Relaxed surfaces of InGa7N8 (Cm)

Miller indices refer to the conventional cell with roughly a = 10.6 Å, b = 6.5 Å, c = 7.8 Å, beta = 133.2°. A slab's termination, or an adsorbate's site, needn't be the most stable one. Unless it was free, the lattice is the bulk crystal's, which may come from another functional.

A (001) slab (14 Ga, 2 In and 16 N atoms), relaxed in r2SCAN with the first 16 atoms held:
32
Lattice="6.1664 0 0 -2.7881 5.5001 0 0 0 23.6766" pbc="T T F"
Ga 0.861 1.383 9.982
N -0.816 2.412 9.989
Ga 2.534 4.106 9.982
N 0.858 5.138 9.989
N 2.31 2.369 10.801
Ga 3.968 1.35 10.899
Ga -0.584 4.146 10.901
N -2.261 5.176 10.911
N 4.474 1.04 12.788
In 1.68 2.756 12.766
N -0.123 3.863 12.77
Ga -2.782 5.496 12.796
Ga 3.073 0.003 13.733
Ga 4.765 2.758 13.733
N 1.377 0.945 13.777
N 3.158 3.845 13.777
In 6.061 0.064 7.174
N 4.337 1.123 7.155
N 0.026 3.772 7.295
Ga 1.572 2.822 7.518
N 1.48 1.044 8.131
Ga -1.372 2.725 8.066
N 3.117 3.708 8.131
Ga 0.327 5.492 8.066
N -0.792 2.383 15.617
N 0.894 5.129 15.617
Ga 0.877 1.331 15.686
Ga 2.588 4.116 15.686
Ga 3.811 1.447 16.207
Ga -0.67 4.199 16.227
N 2.277 2.389 16.404
N -2.2 5.139 16.498

A (010) slab (28 Ga, 4 In and 32 N atoms), relaxed in r2SCAN:
64
Lattice="7.6692 0 0 -0.4826 7.6674 0 0 0 27.2777" pbc="T T F"
N 4.583 3.759 7.056
N -0.204 3.974 7.141
Ga 6.063 2.643 7.255
Ga 5.952 5.037 7.359
Ga 3.486 3.756 8.608
In 0.175 0.05 8.76
N 6.762 1.784 8.772
Ga 0.559 3.289 8.757
N 5.805 6.264 8.767
N 2.196 2.365 8.887
N 2.723 5.52 8.936
Ga 4.001 6.793 9.139
N 4.831 3.625 10.214
N 4.307 0.494 10.443
Ga 2.496 1.294 10.412
Ga 5.659 1.901 10.369
N 0.229 4.313 10.436
Ga 6.121 5.055 10.412
Ga 1.592 5.716 10.451
N 0.758 7.46 10.506
In 3.623 3.82 11.942
N 6.755 1.714 11.997
Ga 0.43 3.158 12.011
N 5.839 6.204 11.999
Ga -0.453 7.647 12.035
N 2.161 2.284 12.064
N 2.672 5.694 12.076
Ga 4.051 7.055 12.084
Ga 5.654 1.907 13.629
N 0.23 4.31 13.605
Ga 6.09 5.08 13.626
Ga 1.578 5.741 13.649
N 0.716 7.467 13.573
N 4.306 0.476 13.673
Ga 2.497 1.246 13.652
N 4.792 3.633 13.705
N 6.748 1.861 15.202
Ga 0.458 3.221 15.194
Ga 3.623 3.814 15.243
N 5.755 6.118 15.214
N 2.246 2.37 15.278
N 2.679 5.548 15.281
Ga 4.023 6.991 15.267
In -0.453 7.654 15.336
N 4.305 0.48 16.842
Ga 5.668 1.882 16.827
N 4.834 3.626 16.771
N 0.231 4.327 16.834
Ga 2.528 1.221 16.865
Ga 6.089 5.128 16.865
Ga 1.583 5.735 16.909
N 0.755 7.459 17.064
Ga 0.408 2.959 18.139
N 6.799 1.686 18.342
N 5.789 6.199 18.391
N 2.212 2.43 18.51
In 3.768 3.884 18.517
N 2.686 5.618 18.506
Ga 4.152 7.123 18.521
Ga 7.079 7.59 18.67
Ga 2.359 1.203 19.919
Ga 1.988 6.477 20.023
N 3.872 0.14 20.137
N 0.507 7.592 20.222

A (001) slab (14 Ga, 2 In and 16 N atoms), relaxed in r2SCAN with the first 16 atoms held:
32
Lattice="6.1664 0 0 -2.7881 5.5001 0 0 0 23.7302" pbc="T T F"
N 4.474 1.04 9.975
In 1.68 2.756 9.953
N -0.123 3.863 9.958
Ga -2.782 5.496 9.984
Ga 3.073 0.003 10.921
Ga 4.765 2.758 10.921
N 1.377 0.945 10.965
N 3.158 3.845 10.965
Ga 0.837 1.361 12.766
N -0.839 2.393 12.772
Ga 2.542 4.138 12.766
N 0.865 5.167 12.772
N -2.175 5.124 13.585
Ga 3.885 1.401 13.685
N 2.208 2.431 13.694
Ga -0.518 4.106 13.683
N -0.784 2.389 7.268
N 0.893 5.119 7.268
Ga 0.747 1.433 7.4
Ga 2.438 4.185 7.4
N 2.339 2.351 7.875
Ga 4 1.331 8.004
Ga -0.528 4.112 8.015
N -2.205 5.142 8.059
N 4.398 1.086 15.555
N 0.021 3.775 15.611
Ga 1.721 2.731 15.682
In -2.771 5.49 15.673
Ga 2.936 0.094 16.236
Ga 4.622 2.839 16.236
N 1.483 1.104 16.597
N 3.064 3.678 16.597

A (010) slab (56 Ga, 8 In and 64 N atoms), relaxed in r2SCAN:
128
Lattice="7.6825 0 0 0.9636 15.308 0 0 0 27.2497" pbc="T T F"
N 1.844 0.79 7.166
N 6.837 9.029 7.186
N 3.226 12.873 7.229
In 7.482 0.519 7.287
N 6.384 12.182 7.263
Ga 4.605 11.674 7.363
Ga 3.832 14.615 7.433
Ga 7.47 10.699 7.505
N 3.916 2.519 8.647
N 4.263 10.192 8.555
Ga 2.118 1.951 8.656
Ga 5.68 8.78 8.656
Ga 2.022 12.774 8.717
Ga 5.14 1.181 8.848
N 7.955 6.559 8.794
N 1.183 10.986 8.813
Ga 6.635 13.373 8.752
N 8.373 14.179 8.781
N 5.242 14.749 8.777
N 0.811 3.309 8.872
N 4.799 7.135 8.903
Ga 1.342 5.073 9.041
Ga 6.204 5.975 9.042
Ga 2.528 9.671 9.005
In 4.104 3.817 10.235
N 1.808 0.793 10.389
N 6.353 1.394 10.392
Ga 7.319 3.12 10.37
N 6.056 4.62 10.387
N 2.654 5.366 10.408
Ga 3.65 7.026 10.391
Ga 8.155 7.671 10.353
N 2.282 8.465 10.429
N 6.788 9.103 10.416
In 4.587 11.446 10.365
N 6.503 12.297 10.398
N 3.103 12.979 10.377
Ga 4.09 14.673 10.423
Ga 1.001 15.261 10.383
Ga 7.735 10.803 10.475
N 7.92 6.471 11.908
N 8.397 14.097 11.907
Ga 5.176 1.267 12
Ga 2.067 1.9 11.979
N 3.841 2.67 12.046
N 0.7 3.318 12.038
Ga 1.597 5.07 12.03
Ga 6.136 5.712 12.012
N 4.778 7.138 12.035
Ga 5.67 8.886 12.018
N 1.185 10.968 12.047
Ga 2.076 12.719 12.004
Ga 6.614 13.377 11.995
N 5.268 14.803 11.984
Ga 2.54 9.551 12.088
N 4.314 10.291 12.096
N 1.952 0.807 13.593
N 6.233 1.532 13.609
Ga 7.228 3.202 13.605
Ga 4.088 3.795 13.598
N 5.88 4.634 13.629
N 2.727 5.25 13.637
Ga 3.694 6.976 13.641
In 0.492 7.648 13.634
N 6.715 9.186 13.641
Ga 7.71 10.856 13.645
N 6.362 12.288 13.62
N 3.209 12.904 13.613
Ga 4.175 14.63 13.609
In 0.974 15.302 13.615
N 2.433 8.461 13.657
Ga 4.57 11.449 13.652
Ga 5.188 1.232 15.232
Ga 2.058 1.897 15.162
N 3.832 2.637 15.153
N 0.703 3.314 15.202
Ga 1.594 5.065 15.246
Ga 5.658 8.921 15.25
N 4.322 10.324 15.204
N 1.182 10.972 15.212
Ga 2.079 12.724 15.22
Ga 6.618 13.366 15.238
N 5.26 14.792 15.215
Ga 6.132 5.723 15.254
N 7.916 6.443 15.342
N 4.787 7.149 15.266
Ga 2.548 9.554 15.271
N 8.401 14.125 15.342
N 1.8 0.811 16.82
N 6.306 1.449 16.834
Ga 7.253 3.149 16.775
Ga 3.608 7.019 16.826
N 3.136 13.02 16.841
Ga 7.673 0.017 16.896
In 4.105 3.792 16.884
N 6.021 4.643 16.851
N 2.621 5.325 16.873
Ga 0.519 7.607 16.866
N 2.29 8.447 16.861
N 6.835 9.048 16.857
Ga 7.8 10.774 16.88
N 6.538 12.274 16.863
Ga 4.132 14.68 16.859
In 4.585 11.471 17.014
Ga 2.046 2.017 18.244
Ga 1.823 12.727 18.209
Ga 6.685 13.629 18.208
N 5.281 14.789 18.347
N 0.701 3.332 18.436
Ga 5.622 8.835 18.401
N 1.293 10.963 18.377
Ga 1.54 5.12 18.533
Ga 6.153 5.719 18.497
N 7.891 6.525 18.468
N 4.76 7.095 18.472
N 8.436 14.213 18.456
Ga 5.198 1.126 18.593
Ga 2.6 9.605 18.594
N 4.398 10.173 18.603
N 3.781 2.538 18.695
Ga 6.989 3.045 19.744
Ga 3.35 6.961 19.816
Ga 4.124 4.02 19.887
N 5.903 4.528 19.987
N 2.744 5.219 20.021
In 7.964 8.173 19.963
N 6.355 1.375 20.063
N 2.325 8.444 20.084
